Relaxed structures: CaHgGeSe3

In CaHgGeSe3, every Ge atom was replaced by Sn or Pb. Each began in the structure of CaHgGeSe3, and the atoms and the lattice relaxed within its symmetry.

CaHgSnSe3 (P-6), held on the lattice of CaHgGeSe3, relaxed in PBE (VASP):
{"group": "P-6", "cell": {"a": 7.135, "c": 4.439}, "sites": [["Ca", "1b", 0, 0, 0.5], ["Hg", "1d", "1/3", "2/3", 0.5], ["Se", "3j", 0.2908, 0.0197, 0], ["Sn", "1e", "2/3", "1/3", 0]]}
